AgPdAu6 (I4/mmm)

AgPdAu6 was derived from MgPdAu6 (I4/mmm; itself a constructed crystal) by replacing Mg by Cd, then replacing Cd by Ag.

We optimised the atoms and lattice with plane-wave r2SCAN in our DFT code, keeping the symmetry. For comparison we relaxed it with PBEsol (our DFT code), the machine-learned potential PET-MAD-S 1.6 and MS0 (VASP).

Computing times, on virtual CPUs of a shared AMD EPYC server
Method | k-points | One run
r2SCAN (our DFT code) | 9×9×9 | 87 s on 1 CPU
PBEsol (our DFT code) | 9×9×9 | 48 s on 1 CPU
SCAN (VASP) | 9×9×9 | not given
MS0 (VASP) | 9×9×9 | not given
HSE06 (our DFT code) | 7×7×7 | 50 s on 8 CPUs
HSEsol (our DFT code) | 7×7×7 | 42 s on 8 CPUs
PET-MAD-S 1.6 | n/a | 1.1 s on 1 CPU
One run is the wall time to compute the 8-atom cell from scratch, at fixed geometry with those k-points, plus any analysis of its bands, orbitals and charges, which differs between methods.

MS0 is the first meta-GGA “made simple”. The density of states is a broadened average over interpolated bands, and can be 20% or more from the value at the Fermi level itself.

The crystal is tetragonal (I4/mmm). Its primitive cell in POSCAR format:
AgPdAu6
1.0
0 -4.1055 0
-4.1055 0 0
2.0528 -2.0528 -8.1312
Ag Pd Au
1 1 6
Direct
0 0 0
0.5 0.5 0
0.2508 0.7492 0.4985
0.7492 0.2508 0.5015
0.6224 0.8776 0.7553
0.3776 0.1224 0.2447
0.1224 0.3776 0.7553
0.8776 0.6224 0.2447

At 0 K, r2SCAN finds no imaginary vibration at the zone centre.

Property | r2SCAN | PBEsol | PET-MAD-S 1.6 | MS0
Formation energy (eV/atom) | −0.066 | −0.053 | −0.048 | −0.057
Volume per atom (Å³) | 17.13 | 16.60 | 17.39 | 16.46
Bulk modulus (GPa) | n/a | 172 | 116 | n/a
Density of states at E_F (states/eV per atom) | 0.31 | 0.33 | n/a | 0.32
Shear modulus (GPa) | n/a | 30 | 24 | n/a
Debye temperature from elasticity (K) | n/a | 173 | 158 | n/a
Highest phonon at Γ (cm⁻¹) | 163 | 174 | 154 | n/a

It has no band gap in r2SCAN. It has none in HSE06 or HSEsol either.